Relaxed structures: amorphous Hf71Y18Zr11 oxide

A learned potential made each cell by melting and quenching, and DFT then relaxed it at 0 K.

A cell of the glass, with its volume free (Hf24O65Y6Zr4), relaxed in r2SCAN+rVV10:
99
Lattice="10.5729 0 0 0 10.5729 0 0 0 10.5729" pbc="T T T"
O 8.617 5.15 0.143
O 3.576 0.232 0.239
Hf 0.231 4.393 0.44
O 3.709 2.785 0.531
O 6.268 2.858 0.471
O 8.044 0.672 0.629
Y 4.583 4.829 0.623
O 3.61 7.083 0.685
O 8.976 3.026 0.993
Zr 10.133 1.071 1.328
O 9.852 9.567 1.314
O 6.094 8.302 1.378
O 2.011 4.859 1.487
O 6.457 5.715 1.465
O 8.732 7.243 1.556
O 0.955 2.65 1.682
Hf 7.834 9.416 1.832
Hf 2.958 1.571 1.966
O 1.362 0.263 2.146
Hf 7.121 1.943 2.114
Hf 8.255 4.988 2.143
Hf 2.601 6.59 2.397
O 6.375 0.142 2.54
O 10.239 5.09 2.531
O 1.029 7.781 2.835
O 3.745 10.467 2.761
O 8.861 0.973 2.946
O 4.354 5.292 2.877
O 5.144 2.296 3.133
O 7.62 3.485 3.351
Hf 1.091 3.858 3.391
Y 5.724 7.129 3.379
O 3.571 7.933 3.502
Hf 2.014 9.472 3.602
O 2.754 2.674 3.741
O 7.863 8.673 3.756
O 7.835 5.978 3.922
Y 9.643 7.349 3.875
Hf 5.13 0.383 4.166
O 2.245 5.327 4.297
O 10.517 2.74 4.439
Hf 4.373 3.907 4.455
O 0.172 10.161 4.666
O 5.498 9.076 4.763
Hf 9.413 1.212 4.909
O 3.1 0.002 5.015
O 7.336 0.543 5.108
Hf 7.436 4.448 5.272
O 5.53 5.491 5.341
O 5.98 3.051 5.49
O 10.357 5.932 5.532
O 1.783 8.313 5.484
Hf 7.317 9.115 5.811
Hf 1.772 6.351 5.999
O 8.461 2.811 6.149
O 9.109 8.221 6.081
O 3.46 3.491 6.29
O 4.919 0.776 6.368
Hf 2.897 1.411 6.433
Y 3.903 8.922 6.566
Zr 0.202 9.322 6.71
O 9.801 0.635 6.883
Zr 6.79 1.689 6.902
O 7.67 5.604 6.912
O 6.052 7.925 6.854
O 1.238 2.453 6.981
O 3.597 6.724 7.003
O 1.954 10.345 7.277
O 7.305 10.271 7.513
O 1.297 5.173 7.598
Hf 9.682 6.014 7.564
Hf 5.637 6.177 7.572
O 0.725 7.483 7.614
Zr 10.197 2.356 8.121
Hf 2.572 3.753 8.2
O 5.883 2.746 8.44
O 3.313 1.745 8.48
O 9.362 4.185 8.489
O 8.168 1.89 8.672
O 3.523 8.916 8.825
O 10.022 9.392 8.791
O 8.813 7.008 9.02
O 3.746 5.067 9.118
Y 2.397 6.954 9.22
O 6.456 5.199 9.295
Hf 8.319 10.463 9.254
O 5.63 7.471 9.361
O 1.083 3.331 9.515
Y 1.851 10.431 9.473
Hf 7.636 3.621 9.669
O 10.401 1.083 9.804
Hf 4.864 1.653 9.839
O 5.928 10.516 9.789
O 0.506 6.19 10.224
Hf 7.275 6.856 10.449
O 1.422 8.598 10.419
O 7.961 8.825 10.351
Hf 10.092 8.046 10.463
Hf 4.764 8.972 10.469

A cell of the glass, with its volume free (Hf24O65Y6Zr4), relaxed in r2SCAN+rVV10:
99
Lattice="10.7502 0 0 0 10.7502 0 0 0 10.7502" pbc="T T T"
O 9 10.158 0.31
O 7.113 4.632 0.367
O 3.246 5.094 0.518
O 6.513 0.735 0.672
O 0.01 4.18 0.817
Y 10.717 6.458 0.845
Hf 7.092 9.555 0.805
O 8.939 2.162 1.11
O 7.45 7.49 1.129
Hf 4.186 8.055 1.246
O 2.438 2.969 1.4
O 0.719 10.301 1.562
Hf 2.068 1.002 1.716
O 4.101 0.802 1.827
Hf 9.654 0.394 1.939
Hf 9.589 3.556 2.399
Y 6.559 5.263 2.363
O 9.116 5.558 2.381
O 0.368 1.969 2.522
Hf 3.15 4.618 2.491
O 4.427 6.445 2.631
O 10.739 7.913 2.602
O 8.124 9.915 2.649
O 1.395 5.604 2.68
O 3.031 8.985 2.745
O 5.548 9.079 2.652
O 4.958 3.802 3.067
Y 8.656 7.7 3.062
O 8.978 1.605 3.649
Hf 1.198 9.129 3.642
Hf 4.441 10.676 3.557
O 7.566 3.786 3.703
O 2.17 0.517 3.758
O 6.293 0.804 3.908
O 6.855 6.748 3.938
O 10.338 10.387 3.917
Zr 5.125 7.682 4.253
O 10.361 3.686 4.407
Hf 0.162 1.487 4.535
Hf 5.777 2.704 4.533
O 2.421 4.142 4.51
Hf 0.794 5.539 4.625
Hf 8.138 10.725 4.696
O 1.465 7.442 4.892
O 4.179 1.5 5.022
O 8.504 8.742 4.983
O 4.145 9.444 5.24
O 9.614 6.011 5.541
O 3.935 6.587 5.514
Hf 8.614 4.046 5.596
O 1.592 9.769 5.751
O 7.232 2.471 5.891
O 9.503 0.908 6.085
O 6.093 7.852 6.076
O 7.226 5.33 6.226
Zr 2.963 0.432 6.305
O 1.303 1.952 6.25
O 4.724 3.99 6.329
Hf 8.101 7.305 6.3
Hf 2.72 8.104 6.43
Hf 2.613 3.678 6.492
O 7.003 10.393 6.476
O 1.256 5.151 6.616
Hf 5.418 5.965 6.937
O 9.527 3.381 7.246
Hf 7.353 1.298 7.53
O 3.446 1.993 7.567
O 9.361 8.097 7.641
Hf 10.527 1.708 7.842
O 3.315 9.819 7.816
O 4.171 7.362 7.943
O 1.594 7.773 8.005
Y 5.719 9.118 8.025
O 6.927 7.003 8.092
Y 10.696 6.333 8.17
O 6.835 3.024 8.453
Hf 4.828 3.197 8.497
O 2.99 4.335 8.545
O 0.375 10.534 8.484
O 5.702 0.638 8.65
O 8.822 0.932 8.816
O 5.302 5.173 8.819
O 0.851 2.549 9.226
Hf 9.393 9.515 9.159
Zr 1.781 9.369 9.436
O 7.4 9.019 9.539
Hf 3.496 6.185 9.572
O 1.276 5.763 9.823
O 9.177 6.19 9.841
Zr 7.198 6.392 10.046
O 0.059 8.416 10.053
O 4.864 2.65 10.377
O 2.64 0.257 10.5
Hf 4.668 0.656 10.54
Y 7.307 2.571 10.547
Hf 1.626 3.861 10.461
O 2.729 7.917 10.631
O 5.141 6.813 10.704
O 5.1 9.411 10.744

A cell of the glass, with its volume free (Hf25O67Y6Zr4), relaxed in r2SCAN+rVV10:
102
Lattice="10.8937 0 0 0 10.8937 0 0 0 10.8937" pbc="T T T"
O 4.567 7.282 0.026
O 10.05 4.4 0.054
O 8.759 2.036 0.162
O 8.262 10.471 0.299
Hf 0.811 3.271 0.545
O 10.692 9.709 0.54
O 5.012 9.815 0.474
O 0.706 1.086 0.554
O 7.845 5.729 0.762
O 6.335 3.62 0.936
Zr 5.754 5.787 0.966
O 9.63 7.64 0.994
O 4.01 4.742 1.122
O 2.654 2.317 1.349
Hf 8.469 3.861 1.309
O 2.19 7.2 1.254
Hf 9.73 0.578 1.389
O 2.3 9.945 1.532
Hf 3.835 8.607 1.555
Y 6.6 10.442 1.798
O 10.173 2.584 2.132
O 1.15 4.479 2.148
Y 4.582 2.755 2.226
Y 0.459 8.324 2.215
Hf 8.473 6.875 2.424
O 6.982 8.341 2.371
Hf 1.797 0.908 2.501
O 4.389 6.935 2.574
Hf 2.717 5.516 2.682
O 9.421 5.084 2.798
O 6.562 5.738 2.89
O 0.168 10.56 2.902
O 8.476 0.449 3.017
O 5.839 1.106 3.198
O 4.668 9.462 3.215
O 7.62 3.384 3.276
O 3.338 1.018 3.679
O 3.567 3.949 3.727
O 9.888 7.864 3.685
Hf 10.308 3.67 3.992
O 1.821 6.766 3.987
Zr 5.76 7.66 3.967
O 0.965 1.961 4.108
Hf 7.402 1.697 4.353
O 7.72 6.933 4.581
Y 10.293 0.225 4.832
Hf 7.048 4.947 4.772
Hf 4.671 10.809 4.893
O 0.987 4.327 4.98
O 5.201 6.008 5.06
O 9.322 2.154 5.199
Hf 2.621 2.803 5.164
O 9.04 4.728 5.489
O 5.73 8.953 5.52
Hf 9.285 7.768 5.616
O 6.574 0.405 5.748
O 6.863 3.118 5.711
O 8.822 9.687 5.666
O 4.261 1.813 5.847
Hf 1.528 6.075 5.901
O 3.424 10.228 6.342
O 0.261 7.609 6.355
O 3.104 4.531 6.451
O 0.63 10.771 6.506
O 2.988 7.251 6.652
Hf 7.107 9.655 6.904
O 1.816 2.318 7.038
O 6.637 5.252 7.026
Hf 4.599 5.987 7.008
Zr 8.39 3.41 7.091
O 7.891 7.768 7.097
Y 1.811 9.061 7.375
O 0.731 5.134 7.681
Y 4.057 0.953 7.815
Hf 0.436 1.143 8.08
O 9.378 1.816 8.067
O 5.464 7.434 8.121
O 5.627 10.314 8.293
Hf 2.264 3.913 8.391
O 8.843 4.835 8.434
O 6.951 2.616 8.479
Hf 7.39 6.424 8.626
O 8.257 10.193 8.59
O 3.534 5.553 8.76
O 2.24 0.36 8.895
O 3.944 2.844 9.013
O 0.033 10.103 9.032
O 9.283 7.133 9.16
O 0.874 2.717 9.384
Hf 10.57 5.605 9.359
Hf 7.838 1.046 9.549
O 0.905 7.33 9.465
Hf 5.293 8.801 9.597
O 2.982 8.83 9.679
O 6.114 5.225 9.778
Hf 5.68 3.248 9.868
O 7.13 8.125 10.011
Zr 9.264 8.895 10.095
Hf 2.631 6.676 10.17
O 1.599 4.886 10.273
Hf 1.523 10.214 10.438
O 6.088 1.344 10.54

A cell of the glass, with its volume free (Hf24O63Y6Zr3), relaxed in r2SCAN+rVV10:
96
Lattice="10.5142 0 0 0 10.5142 0 0 0 10.5142" pbc="T T T"
O 9.502 1.055 0.09
O 4.898 0.278 0.262
O 7.881 4.284 0.255
Hf 1.088 7.624 0.291
O 2.006 0.297 0.404
O 5.307 3.167 0.719
O 7.983 7.498 0.668
O 2.425 3.185 0.75
O 5.734 5.663 0.766
O 10.434 9.104 0.983
Hf 6.361 1.299 1.201
O 7.455 10.114 1.207
O 10.357 6.264 1.303
O 2.697 8.04 1.436
Hf 0.3 0.541 1.578
O 5.514 8.246 1.61
Hf 4.138 6.682 1.716
Y 3.561 10.031 1.841
Y 0.867 4.274 2.14
Hf 7.099 4.577 2.146
Hf 3.89 3.367 2.186
O 2.958 5.185 2.211
O 0.039 2.342 2.318
O 7.296 2.557 2.509
Hf 7.391 8.562 2.492
O 4.808 1.357 2.714
O 9.368 0.033 3.013
O 9.046 4.471 2.962
O 1.596 10.421 3.1
O 5.35 4.478 3.246
O 7.291 6.392 3.196
O 2.421 2.79 3.361
O 0.711 7.534 3.678
Y 9.036 2.207 3.81
Hf 9.51 6.292 3.751
O 4.054 7.028 3.827
O 6.405 9.545 3.934
O 8.796 8.228 4.072
Hf 0.05 9.452 4.24
O 0.905 5.151 4.414
Hf 5.438 0.709 4.607
O 3.633 10.236 4.566
Zr 2.235 1.42 4.727
O 0.219 1.059 4.911
Hf 5.398 5.784 4.861
Hf 2.206 6.777 4.917
O 7.279 1.396 5.139
O 4.191 2.096 5.509
O 9.22 5.646 5.579
O 3.743 5.038 5.672
O 1.608 8.722 5.651
O 6.716 4.445 5.848
Y 7.469 8.986 5.974
O 1.69 2.948 6.089
O 9.395 2.988 6.099
O 6.502 7.012 6.052
O 9.675 9.723 6.133
Hf 0.368 4.539 6.415
Zr 3.454 9.441 6.479
O 5.529 10.149 6.464
Hf 7.293 2.679 6.682
O 1.105 6.522 6.658
O 3.628 7.452 6.661
O 1.931 0.459 6.797
Hf 10.304 1.112 6.9
Hf 3.652 3.412 7.007
Hf 7.876 5.815 7.097
O 8.735 7.67 7.238
Zr 0.163 8.216 7.458
O 8.411 1.268 7.838
O 5.536 2.556 7.769
O 2.082 4.64 7.788
O 9.751 5.206 8.159
O 7.703 3.876 8.263
Hf 3.055 6.462 8.414
O 3.697 10.024 8.419
O 4.497 4.847 8.482
O 0.146 10.137 8.477
O 0.347 2.313 8.555
Y 5.635 0.452 8.692
O 2.955 2.296 8.695
O 1.839 8.13 8.846
Hf 2.06 0.487 8.925
O 7.132 6.129 9.044
O 6.835 9.121 8.988
O 9.982 7.575 9.413
Hf 8.97 2.622 9.554
Hf 1.628 3.736 9.559
Hf 6.05 4.102 9.569
O 7.014 1.945 9.92
O 4.257 7.218 9.859
Y 8.854 9.517 9.975
O 1.89 5.766 10.064
Hf 9.185 5.823 10.113
Hf 6.198 7.589 10.13
O 10.317 3.984 10.464

A cell of the glass, with its volume free (Hf24O65Y6Zr4), relaxed in r2SCAN+rVV10:
99
Lattice="10.7585 0 0 0 10.7585 0 0 0 10.7585" pbc="T T T"
O 8.894 5.995 0.026
O 0.708 2.927 0.134
Hf 1.764 7.253 0.243
Hf 7.3 7.282 0.256
Hf 7.66 10.676 0.39
Hf 9.807 4.158 0.543
Hf 6.531 3.795 0.667
Hf 4.595 9.086 0.902
Zr 0.225 1.024 1.037
Zr 2.673 3.442 0.961
O 6.896 1.66 1.111
O 4.677 3.037 1.324
O 6.301 5.691 1.343
O 6.682 9.077 1.35
O 9.314 10.545 1.521
O 9.714 2.38 1.862
O 1.101 10.253 2.044
O 2.015 1.871 2.054
O 8.218 4.269 2.066
O 1.301 7.6 2.144
O 4.006 10.663 2.07
O 10.645 5.159 2.214
O 8.447 7.592 2.185
O 2.907 4.921 2.443
Hf 5.424 1.3 2.525
O 4.87 7.95 2.66
Y 10.253 9.003 2.901
Y 4.906 5.767 3.032
Hf 8.868 5.909 3.172
Hf 2.401 0.22 3.362
Hf 1.405 5.954 3.375
Hf 6.829 8.576 3.361
Hf 8.574 2.712 3.528
O 6.533 2.777 3.455
O 6.592 10.7 3.466
O 7.019 6.507 4.125
O 4.286 1.629 4.196
O 10.389 6.915 4.233
O 8.524 9.18 4.385
O 3.297 6.598 4.594
O 10.169 2.393 4.688
O 8.554 4.475 4.671
O 0.565 9.988 4.652
O 1.89 1.451 4.862
O 5.265 4.483 4.867
O 1.265 4.678 4.855
O 3.394 9.91 4.933
O 6.002 8.851 5.225
O 7.725 1.654 5.401
Hf 5.803 2.452 5.368
Hf 4.156 8.137 5.712
Hf 7.444 10.371 5.661
Hf 0.112 0.947 5.829
Y 3.169 4.597 5.828
Hf 6.892 5.38 5.936
Hf 3.325 0.824 6.179
Y 10.363 4.246 6.192
Y 0.102 8.239 6.218
O 5.508 0.573 6.334
O 9.443 10.451 6.537
O 3.998 2.694 6.628
O 5.454 6.537 6.631
O 2.354 8.146 6.678
O 6.388 3.646 6.977
O 0.277 6.189 7.249
O 1.527 1.106 7.282
O 8.498 5.071 7.26
O 1.542 3.829 7.418
O 10.01 2.338 7.452
O 9.18 7.974 7.638
O 7.285 9.857 7.614
O 3.702 5.102 7.949
O 4.666 8.564 7.894
O 3.551 0.012 8.078
O 0.598 9.368 8.153
Y 7.947 2.636 8.283
Hf 5.583 10.532 8.362
Hf 2.525 9.058 8.497
Hf 4.518 3.236 8.579
Zr 1.592 5.483 8.639
Zr 9.341 9.828 8.569
Hf 9.249 6.311 8.726
Hf 5.046 6.614 8.709
O 5.853 1.782 8.791
Hf 0.853 2.339 8.796
O 7.112 6.676 9.039
O 2.892 7.089 9.133
O 10.506 4.479 9.25
O 8.287 0.688 9.421
O 2.901 2.749 9.639
O 0.171 0.66 9.795
O 5.52 4.515 9.755
O 0.309 7.092 9.77
O 8.412 8.876 10.168
O 8.16 3.456 10.26
O 5.588 10.317 10.35
O 5.198 7.483 10.552
O 2.092 5.268 10.747
O 2.776 9.035 10.653

A cell of the glass, with its volume free (Hf24O65Y6Zr4), relaxed in r2SCAN+rVV10:
99
Lattice="10.7247 0 0 0 10.7247 0 0 0 10.7247" pbc="T T T"
O 10.296 9.979 0.078
O 5.969 6.237 0.196
O 8.582 6.865 0.209
O 7.749 9.327 0.228
O 0.889 7.982 0.255
O 7.206 1.187 0.382
Hf 0.197 2.85 0.509
Hf 1.026 5.967 0.48
Hf 3.143 8.605 0.62
Y 4.294 4.914 0.763
Hf 3.055 1.16 0.932
Hf 7.554 5.244 1.041
Hf 6.009 10.279 1.04
Hf 9.611 8.424 1.16
O 9.671 1.522 1.431
O 3.714 2.917 1.585
O 2.906 6.887 1.654
O 1.221 4.349 1.756
O 3.84 10.131 1.819
O 6.184 3.985 1.942
O 9.1 4.194 1.913
O 1.512 1.661 2.221
O 10.631 6.738 2.193
Y 7.681 2.315 2.303
O 5.959 0.917 2.625
O 6.237 9.13 2.735
O 10.472 9.73 2.764
O 8.623 8.164 2.913
O 7.033 6.054 2.996
O 4.015 5.141 3.075
Hf 10.445 4.916 3.245
Hf 10.552 0.956 3.349
Zr 2.664 3.4 3.336
O 1.673 8.231 3.825
Hf 5.853 4.611 3.933
Hf 2.96 6.736 3.864
O 8.649 1.243 3.954
O 10.706 3.083 3.963
Hf 7.03 7.776 4.003
Hf 10.347 8.064 4.077
Zr 5.348 10.477 4.114
O 4.619 3.012 4.212
O 1.702 5.13 4.216
O 4.74 7.631 4.292
O 7.402 3.474 4.437
O 3.543 0.3 4.647
O 10.022 6.109 4.788
O 2.314 2.62 5.137
O 0.543 0.432 5.19
O 6.315 9.15 5.516
O 6.001 1.095 5.605
O 8.44 8.016 5.553
Y 2.099 9.551 5.626
Hf 7.862 2.019 5.731
O 5.992 5.798 5.757
Hf 4.074 1.981 5.867
O 0.161 8.483 5.967
Y 0.667 3.886 6.089
O 2.9 7.103 6.092
O 8.727 0.254 6.263
Hf 4.905 7.725 6.401
O 9.556 2.639 6.727
O 3.967 9.423 6.705
O 4.226 3.747 6.863
Zr 9.734 7.112 6.957
Hf 10.668 0.844 7.067
Zr 7.657 9.592 7.164
O 10.024 5.224 7.296
O 1.301 2.289 7.566
O 2.006 4.742 7.635
Hf 5.753 4.833 7.607
O 6.963 3.083 7.664
O 1.586 10.328 7.694
O 4.009 1.484 7.934
O 4.56 6.43 8.029
Hf 2.492 6.577 8.121
O 5.997 8.644 8.103
O 0.614 7.448 8.331
O 8.508 8.122 8.294
O 9.841 10.315 8.44
Hf 2.857 3.137 8.539
O 7.282 5.816 8.545
O 7.207 0.463 8.653
Y 8.95 3.995 8.654
Y 4.109 10.123 8.707
O 2.858 8.29 9.277
Hf 0.829 9.305 9.271
Hf 6.215 2.195 9.519
O 4.792 3.725 9.46
O 9.833 2.116 9.605
Hf 6.92 7.554 9.673
O 2.607 5.551 10.037
Hf 8.85 0.419 10.11
O 1.971 2.413 10.296
O 10.536 4.643 10.277
O 7.451 3.67 10.363
O 4.805 0.903 10.461
O 2.285 10.344 10.455
O 5.071 8.812 10.614
